Computed properties of Mg2NiSe4 (Imma)

Mg2NiSe4 was derived from Mg2NiO4 (Imma; itself a constructed crystal) by replacing O by Se.

Method
The geometry is from r2SCAN (VASP, 520 eV cutoff) under symmetry constraints. Values from PBEsol (VASP), the machine-learned potential PET-OMAD-S and BEEF-vdW (VASP) follow a separate relaxation.

Computing times, on virtual CPUs of a shared AMD EPYC server
Method | k-points | One run
r2SCAN (VASP) | 6×6×6 | not given
r2SCAN (GPAW) | 6×6×6 | 24 min on 8 CPUs
PBEsol (VASP) | 6×6×6 | not given
BEEF-vdW (VASP) | 6×6×6 | not given
SCAN (VASP) | 6×6×6 | not given
HSE06 (VASP) | 3×3×3 | not given
PET-OMAD-S | n/a | under 1 s on 1 CPU
PBEsol+DMFT (w2dynamics) | 6×6×6 | not given
One run is the wall time to compute the 14-atom cell from scratch, at fixed geometry with those k-points, plus any analysis of its bands, orbitals and charges, which differs between methods. DMFT's k-points and times are for primitive cells, which can have fewer atoms, and one run covers its bands and all the iterations of its loop.

The properties listed below are for a state with no moment on Ni. BEEF-vdW is a GGA with nonlocal correlation for dispersion forces, fitted with surface chemistry in mind. The density of states is a broadened average over interpolated bands, and can be 20% or more from the value at the Fermi level itself.

Properties
Formation energy (eV/atom): r2SCAN gives −0.764, PBEsol gives −0.624, BEEF-vdW gives −0.632
Volume per atom (Å³): r2SCAN gives 22.03, PBEsol gives 21.56, PET-OMAD-S gives 21.70, BEEF-vdW gives 22.94
Bulk modulus (GPa): PET-OMAD-S gives 58
Density of states within 0.4 eV of E_F (states/eV per atom): r2SCAN gives 0.49, PBEsol gives 0.49, BEEF-vdW gives 0.55

It has no band gap in r2SCAN, and the states at the Fermi level are mainly Se p and Ni d. Dynamical mean-field theory (PBEsol+DMFT in w2dynamics; U = 8.9 eV and J = 0.93 eV on Ni d; a static U of 3 eV on Se p) describes the paramagnet at 600 K. Such results depend on U and J, and some true Mott insulators stay metals. The paramagnet is a Fermi liquid. It has a mass enhancement of 1.1 and no large unscreened d moment.

Stability
At 0 K, PET-OMAD-S finds no imaginary vibration at the zone centre.

Structure
data_Mg2NiSe4
_symmetry_space_group_name_H-M 'Imma'
_symmetry_Int_Tables_number 74
_cell_length_a 7.319
_cell_length_b 7.66
_cell_length_c 11.001
_cell_angle_alpha 90
_cell_angle_beta 90
_cell_angle_gamma 90
loop_
_atom_site_label
_atom_site_fract_x
_atom_site_fract_y
_atom_site_fract_z
Se1 0.2192 0.75 0.0044
Se2 0 0.5096 0.2198
Mg1 0.25 0.25 0.75
Mg2 0 0.25 0.3557
Ni1 0 0 0